Relaxed structures: Im-3m W(100) on Pm-3m Ni3Ge(100)

5 cells of W(100) on 4 of Ni3Ge(100), with [012] along [010]; the film is strained by −0.2% and −0.2% in the plane and +0.3% along its normal. The learned potential PET-MAD placed the film on the substrate, for up to three pairs of terminations. DFT then relaxed up to 6 Å on each side of the interface, with the rest of the substrate held and the rest of the film rigid, and the same atoms of each slab alone.

The interface (16 Ge, 48 Ni and 40 W atoms), relaxed in r2SCAN+rVV10:
104
Lattice="7.0462 0 0 0 7.0462 0 0 0 38.4" pbc="T T F"
Ni 1.762 1.761 6.644
Ni 5.285 1.761 6.644
Ni 1.762 5.284 6.644
Ni 5.285 5.284 6.644
Ge 0 0.001 6.654
Ge 3.524 0.001 6.654
Ge 0 3.524 6.654
Ge 3.524 3.524 6.654
Ni 1.761 0.002 8.363
Ni 5.284 0.002 8.363
Ni 3.522 1.763 8.361
Ni 7.045 1.763 8.361
Ni 1.761 3.525 8.363
Ni 5.284 3.525 8.363
Ni 3.522 5.286 8.361
Ni 7.045 5.286 8.361
Ge 0 0 10.141
Ge 3.523 0 10.141
Ni 1.76 1.762 10.12
Ni 5.283 1.762 10.12
Ge 0 3.523 10.141
Ge 3.523 3.523 10.141
Ni 1.76 5.285 10.12
Ni 5.283 5.285 10.12
Ni 1.762 0 11.876
Ni 5.285 0 11.876
Ni 0 1.762 11.876
Ni 3.523 1.762 11.876
Ni 1.762 3.523 11.876
Ni 5.285 3.523 11.876
Ni 0 5.285 11.876
Ni 3.523 5.285 11.876
Ge 0 0 13.638
Ge 3.523 0 13.638
Ni 1.762 1.762 13.638
Ni 5.285 1.762 13.638
Ge 0 3.523 13.638
Ge 3.523 3.523 13.638
Ni 1.762 5.285 13.638
Ni 5.285 5.285 13.638
Ni 5.3 0.001 15.363
Ni 3.522 1.738 15.447
Ni 7.045 1.745 15.359
Ni 1.735 3.521 15.442
Ni 5.306 3.521 15.438
Ni 3.523 5.308 15.432
Ni 7.039 5.3 15.365
Ni 1.744 7.042 15.359
Ge 3.527 3.535 16.966
Ge 7.037 3.526 17.146
Ge 3.524 7.036 17.144
Ni 1.599 1.588 17.161
Ni 5.455 1.609 17.171
Ni 1.596 5.437 17.163
Ni 5.427 5.45 17.177
Ge 7.041 7.036 17.787
Ni 3.486 1.831 18.622
Ni 1.832 3.548 18.627
Ni 5.204 3.49 18.656
Ni 3.542 5.205 18.662
Ni 0.248 1.931 19.334
Ni 1.953 6.827 19.321
Ni 5.111 0.24 19.357
Ni 6.829 5.087 19.351
W 2.749 1.614 20.829
W 5.464 2.701 20.836
W 1.664 4.33 20.824
W 4.382 5.412 20.833
W 0.032 7.04 20.835
W 4.933 0.653 22.372
W 0.704 2.139 22.371
W 6.421 4.884 22.371
W 2.187 6.369 22.369
W 3.56 3.511 22.488
W 2.842 1.394 23.991
W 5.678 2.793 23.993
W 1.444 4.228 23.991
W 4.277 5.629 23.992
W 0.037 7.035 23.965
W 4.969 0.689 25.566
W 0.738 2.102 25.567
W 3.56 3.511 25.588
W 6.382 4.919 25.566
W 2.151 6.333 25.566
W 2.855 1.397 27.163
W 5.673 2.806 27.163
W 1.446 4.215 27.163
W 4.264 5.625 27.163
W 0.036 7.034 27.163
W 4.969 0.693 28.71
W 0.742 2.102 28.71
W 3.56 3.511 28.71
W 6.378 4.92 28.71
W 2.151 6.33 28.71
W 2.858 1.398 30.362
W 5.676 2.807 30.362
W 1.448 4.217 30.362
W 4.267 5.626 30.362
W 0.039 7.035 30.362
W 4.976 0.691 31.763
W 0.748 2.1 31.763
W 3.567 3.51 31.763
W 6.385 4.919 31.763
W 2.157 6.328 31.763

The strained slab of Im-3m W(100) alone (40 W atoms), relaxed in r2SCAN+rVV10:
40
Lattice="7.0462 0 0 0 7.0462 0 0 0 24" pbc="T T F"
W 3.006 1.458 6.543
W 2.099 4.208 6.543
W 6.081 2.847 6.608
W 4.475 5.801 6.555
W 0.625 6.916 6.556
W 5.381 0.738 7.982
W 1.096 2.139 8.036
W 4.012 3.537 8.036
W 6.773 4.939 7.987
W 2.552 6.361 8.087
W 3.255 1.429 9.647
W 1.853 4.247 9.648
W 0.428 0.022 9.659
W 6.076 2.838 9.68
W 4.679 5.656 9.658
W 5.37 0.729 11.214
W 1.138 2.127 11.214
W 3.97 3.549 11.214
W 6.783 4.948 11.215
W 2.553 6.361 11.221
W 0.44 0.02 12.824
W 3.258 1.429 12.824
W 6.077 2.838 12.824
W 1.849 4.248 12.824
W 4.667 5.657 12.824
W 5.372 0.725 14.371
W 1.145 2.134 14.371
W 3.963 3.544 14.371
W 6.782 4.953 14.371
W 2.554 6.362 14.371
W 0.442 0.021 16.023
W 3.261 1.43 16.023
W 6.079 2.84 16.023
W 1.852 4.249 16.023
W 4.67 5.658 16.023
W 5.379 0.724 17.423
W 1.151 2.133 17.423
W 3.97 3.542 17.423
W 6.788 4.951 17.423
W 2.561 6.361 17.423

The interface (16 Ge, 48 Ni and 40 W atoms), relaxed in r2SCAN+rVV10:
104
Lattice="7.0462 0 0 0 7.0462 0 0 0 38.4" pbc="T T F"
Ni 1.76 0.001 6.588
Ni 5.283 0.001 6.588
Ni 0 1.761 6.588
Ni 3.523 1.761 6.588
Ni 1.76 3.524 6.588
Ni 5.283 3.524 6.588
Ni 0 5.284 6.588
Ni 3.523 5.284 6.588
Ge 3.522 0 8.246
Ge 7.045 0 8.246
Ge 3.522 3.523 8.246
Ge 7.045 3.523 8.246
Ni 1.762 1.763 8.255
Ni 5.285 1.763 8.255
Ni 1.762 5.286 8.255
Ni 5.285 5.286 8.255
Ni 1.759 0 10.008
Ni 5.282 0 10.008
Ni 3.522 1.761 10.007
Ni 7.045 1.761 10.007
Ni 1.759 3.523 10.008
Ni 5.282 3.523 10.008
Ni 3.522 5.284 10.007
Ni 7.045 5.284 10.007
Ge 0 0 11.759
Ge 3.523 0 11.759
Ni 1.762 1.762 11.759
Ni 5.285 1.762 11.759
Ge 0 3.523 11.759
Ge 3.523 3.523 11.759
Ni 1.762 5.285 11.759
Ni 5.285 5.285 11.759
Ni 1.762 0 13.521
Ni 5.285 0 13.521
Ni 0 1.762 13.521
Ni 3.523 1.762 13.521
Ni 1.762 3.523 13.521
Ni 5.285 3.523 13.521
Ni 0 5.285 13.521
Ni 3.523 5.285 13.521
Ge 0 0 15.248
Ge 0 3.523 15.24
Ge 3.523 3.523 15.248
Ge 3.523 0 15.284
Ni 5.275 1.732 15.292
Ni 1.791 1.752 15.292
Ni 1.771 5.315 15.292
Ni 5.255 5.295 15.292
Ni 0.025 1.728 16.994
Ni 1.795 3.549 16.993
Ni 5.251 3.498 16.993
Ni 7.02 5.319 16.993
Ni 1.798 0.016 17.103
Ni 3.539 1.726 17.102
Ni 3.507 5.322 17.103
Ni 5.248 7.031 17.103
Ge 0 3.523 18.507
Ge -0.001 0 18.678
Ge 3.523 3.524 18.678
Ni 5.382 1.75 18.881
Ni 1.775 1.86 18.88
Ni 5.272 5.187 18.881
Ni 1.663 5.298 18.88
Ge 3.523 0.001 19.137
W 1.347 0.519 20.886
W 4.039 2.176 20.886
W 3.004 4.872 20.886
W 5.697 6.53 20.886
W 7.045 3.526 20.989
W 3.522 0.002 22.438
W 6.349 1.446 22.462
W 2.079 2.829 22.462
W 4.965 4.221 22.462
W 0.695 5.605 22.462
W 1.409 0.693 24.049
W 4.212 2.115 24.049
W 2.831 4.935 24.049
W 5.635 6.358 24.049
W 7.045 3.525 24.085
W 3.522 0.002 25.636
W 6.335 1.415 25.629
W 2.109 2.816 25.629
W 4.935 4.235 25.629
W 0.709 5.636 25.629
W 1.408 0.707 27.228
W 4.226 2.116 27.228
W 7.045 3.525 27.228
W 2.817 4.935 27.228
W 5.636 6.344 27.228
W 3.522 0.003 28.775
W 6.341 1.412 28.775
W 2.113 2.821 28.775
W 4.931 4.23 28.775
W 0.704 5.64 28.775
W 1.411 0.708 30.427
W 4.229 2.117 30.427
W 0.002 3.527 30.427
W 2.82 4.936 30.427
W 5.639 6.345 30.427
W 3.529 0.001 31.828
W 6.347 1.411 31.828
W 2.12 2.82 31.828
W 4.938 4.229 31.828
W 0.71 5.638 31.828

The slab of Pm-3m Ni3Ge(100) alone (16 Ge and 48 Ni atoms), relaxed in r2SCAN+rVV10:
64
Lattice="7.0462 0 0 0 7.0462 0 0 0 25.6" pbc="T T F"
Ni 1.76 0.001 6.72
Ni 5.283 0.001 6.72
Ni 0 1.761 6.72
Ni 3.523 1.761 6.72
Ni 1.76 3.524 6.72
Ni 5.283 3.524 6.72
Ni 0 5.284 6.72
Ni 3.523 5.284 6.72
Ge 3.522 0 8.378
Ge 7.045 0 8.378
Ni 1.762 1.763 8.387
Ni 5.285 1.763 8.387
Ge 3.522 3.523 8.378
Ge 7.045 3.523 8.378
Ni 1.762 5.286 8.387
Ni 5.285 5.286 8.387
Ni 1.759 0 10.14
Ni 5.282 0 10.14
Ni 3.522 1.761 10.139
Ni 7.045 1.761 10.139
Ni 1.759 3.523 10.14
Ni 5.282 3.523 10.14
Ni 3.522 5.284 10.139
Ni 7.045 5.284 10.139
Ge 0 0 11.891
Ge 3.523 0 11.891
Ni 1.762 1.762 11.891
Ni 5.285 1.762 11.891
Ge 0 3.523 11.891
Ge 3.523 3.523 11.891
Ni 1.762 5.285 11.891
Ni 5.285 5.285 11.891
Ni 1.762 0 13.653
Ni 5.285 0 13.653
Ni 0 1.762 13.653
Ni 3.523 1.762 13.653
Ni 1.762 3.523 13.653
Ni 5.285 3.523 13.653
Ni 0 5.285 13.653
Ni 3.523 5.285 13.653
Ge 0 0 15.366
Ge 3.523 0 15.366
Ni 1.762 1.762 15.436
Ni 5.285 1.762 15.436
Ge 0 3.523 15.366
Ge 3.523 3.523 15.366
Ni 1.762 5.285 15.436
Ni 5.285 5.285 15.436
Ni 1.762 0 17.18
Ni 5.285 0 17.18
Ni 0 1.762 17.18
Ni 3.523 1.762 17.18
Ni 1.762 3.523 17.18
Ni 5.285 3.523 17.18
Ni 0 5.285 17.18
Ni 3.523 5.285 17.18
Ge 0 0 18.866
Ge 3.523 0 18.866
Ni 1.762 1.762 18.938
Ni 5.285 1.762 18.938
Ge 0 3.523 18.866
Ge 3.523 3.523 18.866
Ni 1.762 5.285 18.938
Ni 5.285 5.285 18.938
